Relaxed structures: I4/mmm In(101) on R-3m MoB2(01-12)

9 cells of In(101) on 4 of MoB2(01-12), with [10-1] along [2-1-10]; the film is strained by +4.4% and −3.5% in the plane and −0.2% along its normal. The learned potential PET-MAD placed the film on the substrate, for up to three pairs of terminations. DFT then relaxed up to 6 Å on each side of the interface, with the rest of the substrate held and the rest of the film rigid, and the same atoms of each slab alone.

The interface (B80In45Mo40), relaxed in r2SCAN+rVV10:
165
Lattice="-6.0189 0 0 -3.0095 -14.3637 0 0 0 38.4" pbc="T T F"
Mo -7.527 -11.78 7.04
Mo -4.517 -11.78 7.04
Mo -4.517 -4.598 7.04
Mo -1.508 -4.598 7.04
B -6.019 -10.155 7.296
B -3.01 -10.155 7.296
B -6.019 -2.973 7.296
B -3.01 -2.973 7.296
B -7.526 -13.925 7.762
B -4.517 -13.925 7.762
B -4.517 -6.743 7.762
B -1.507 -6.743 7.762
B -6.021 -13.188 8.023
B -3.012 -13.188 8.023
B -7.524 -9.784 7.98
B -4.515 -9.784 7.98
B -6.021 -6.006 8.023
B -3.012 -6.006 8.023
B -4.515 -2.602 7.98
B -1.506 -2.602 7.98
Mo -6.018 -8.186 8.661
Mo -3.009 -8.186 8.661
Mo -6.018 -1.005 8.661
Mo -3.009 -1.005 8.661
Mo -6.02 -11.232 9.407
Mo -3.011 -11.232 9.407
Mo -6.02 -4.05 9.407
Mo -3.011 -4.05 9.407
B -7.525 -9.543 9.823
B -4.515 -9.543 9.823
B -4.515 -2.361 9.823
B -1.506 -2.361 9.823
B -6.019 -13.382 9.961
B -3.01 -13.382 9.961
B -6.019 -6.2 9.961
B -3.01 -6.2 9.961
B -7.526 -12.563 10.618
B -4.516 -12.563 10.618
B -4.516 -5.381 10.618
B -1.507 -5.381 10.618
B -6.019 -9.287 10.675
B -3.01 -9.287 10.675
B -6.019 -2.105 10.675
B -3.01 -2.105 10.675
Mo -7.523 -7.554 11.137
Mo -4.513 -7.554 11.137
Mo -4.513 -0.372 11.137
Mo -1.504 -0.372 11.137
Mo -7.524 -10.61 11.916
Mo -4.514 -10.61 11.916
Mo -4.514 -3.428 11.916
Mo -1.505 -3.428 11.916
B -6.019 -8.888 12.382
B -3.01 -8.888 12.382
B -6.019 -1.706 12.382
B -3.01 -1.706 12.382
B -7.524 -12.757 12.451
B -4.514 -12.757 12.451
B -4.514 -5.575 12.451
B -1.505 -5.575 12.451
B -6.019 -11.942 13.143
B -3.01 -11.942 13.143
B -6.019 -4.76 13.143
B -3.01 -4.76 13.143
B -7.524 -8.629 13.213
B -4.514 -8.629 13.213
B -4.514 -1.447 13.213
B -1.505 -1.447 13.213
Mo -6.019 -14.089 13.679
Mo -3.01 -14.089 13.679
Mo -6.019 -6.907 13.679
Mo -3.01 -6.907 13.679
Mo -6.02 -9.962 14.463
Mo -3.01 -9.962 14.463
Mo -6.02 -2.782 14.458
Mo -3.009 -2.781 14.457
B -7.525 -8.236 14.916
B -4.515 -8.237 14.915
B -1.506 -1.052 14.91
B -4.515 -1.05 14.911
B -6.023 -12.131 14.969
B -3.006 -12.131 14.968
B -6.021 -4.949 14.966
B -3.009 -4.949 14.966
B -7.524 -11.319 15.647
B -4.515 -11.325 15.622
B -4.515 -4.14 15.625
B -1.506 -4.141 15.626
B -6.019 -7.979 15.766
B -3.013 -7.979 15.766
B -6.021 -0.791 15.761
B -3.01 -0.791 15.761
Mo -7.525 -13.462 16.204
Mo -4.516 -13.467 16.18
Mo -4.517 -6.283 16.195
Mo -1.507 -6.281 16.195
Mo -7.526 -9.302 16.987
Mo -4.515 -9.312 16.986
Mo -4.517 -2.125 16.95
Mo -1.506 -2.121 16.98
B -7.525 -11.515 17.515
B -4.516 -11.548 17.454
B -6.016 -7.638 17.545
B -3.016 -7.637 17.543
B -4.517 -4.325 17.472
B -1.507 -4.35 17.471
B -6.024 -0.475 17.545
B -3.008 -0.477 17.548
B -3.014 -3.551 17.94
B -6.02 -3.549 17.941
B -6.016 -10.746 17.952
B -3.015 -10.746 17.952
B -7.526 -7.304 18.273
B -4.517 -7.317 18.27
B -4.516 -0.155 18.253
B -1.507 -0.147 18.271
Mo -6.014 -12.841 18.64
Mo -3.018 -12.842 18.642
Mo -6.021 -5.631 18.633
Mo -3.014 -5.632 18.633
In -1.519 -2.901 19.946
In -4.52 -10.54 20.029
In -7.539 -9.053 20.068
In -4.526 -3.686 20.332
In -4.531 -0.628 20.576
In -4.519 -7.102 20.737
In -4.516 -13.852 20.9
In -7.527 -11.888 20.918
In -1.503 -6.078 21.063
In -1.476 -1.747 22.942
In -4.55 -9.543 22.97
In -7.51 -8.129 23.417
In -4.546 -3.289 23.358
In -4.403 -0.166 23.546
In -4.596 -12.632 23.605
In -4.54 -6.427 23.624
In -1.566 -4.71 23.629
In -7.59 -11.204 23.658
In -5.777 -14.336 26.12
In -2.768 -12.741 26.12
In -5.777 -11.145 26.12
In -2.768 -9.549 26.12
In -5.777 -7.953 26.12
In -2.768 -6.357 26.12
In -5.777 -4.761 26.12
In -2.768 -3.165 26.12
In -5.777 -1.569 26.12
In -3.981 -14.344 28.745
In -6.99 -12.748 28.745
In -3.981 -11.152 28.745
In -6.99 -9.556 28.745
In -3.98 -7.96 28.745
In -6.99 -6.364 28.745
In -3.98 -4.768 28.745
In -0.971 -3.172 28.745
In -3.98 -1.576 28.745
In -8.244 -14.324 31.439
In -5.234 -12.728 31.439
In -8.244 -11.132 31.439
In -5.234 -9.536 31.439
In -2.225 -7.94 31.439
In -5.234 -6.344 31.439
In -2.225 -4.748 31.439
In -5.234 -3.152 31.439
In -2.225 -1.556 31.439

The strained slab of I4/mmm In(101) alone (In45), relaxed in r2SCAN+rVV10:
45
Lattice="-6.0189 0 0 -3.0095 -14.3637 0 0 0 24" pbc="T T F"
In -3.362 -14.309 6.694
In -6.37 -12.709 6.692
In -3.361 -11.117 6.694
In -6.374 -9.519 6.696
In -3.368 -7.925 6.696
In -6.378 -6.327 6.694
In -3.368 -4.731 6.696
In -6.375 -3.136 6.694
In -3.363 -1.538 6.694
In -7.611 -14.305 9.407
In -4.605 -12.711 9.409
In -7.616 -11.113 9.41
In -4.604 -9.521 9.41
In -7.61 -7.921 9.409
In -4.602 -6.328 9.408
In -1.595 -4.729 9.41
In -4.608 -3.134 9.411
In -1.594 -1.538 9.409
In -5.831 -14.287 11.998
In -2.822 -12.691 11.998
In -5.831 -11.095 11.998
In -2.822 -9.499 11.998
In -5.831 -7.903 11.998
In -2.822 -6.307 11.998
In -5.831 -4.711 11.998
In -2.822 -3.116 11.998
In -5.831 -1.52 11.998
In -4.035 -14.295 14.623
In -7.044 -12.699 14.623
In -4.035 -11.103 14.623
In -7.044 -9.507 14.623
In -4.035 -7.911 14.623
In -7.044 -6.315 14.623
In -4.035 -4.719 14.623
In -1.025 -3.123 14.623
In -4.035 -1.527 14.623
In -8.298 -14.275 17.317
In -5.288 -12.679 17.317
In -8.298 -11.083 17.317
In -5.288 -9.487 17.317
In -2.279 -7.891 17.317
In -5.288 -6.295 17.317
In -2.279 -4.699 17.317
In -5.288 -3.103 17.317
In -2.279 -1.507 17.317
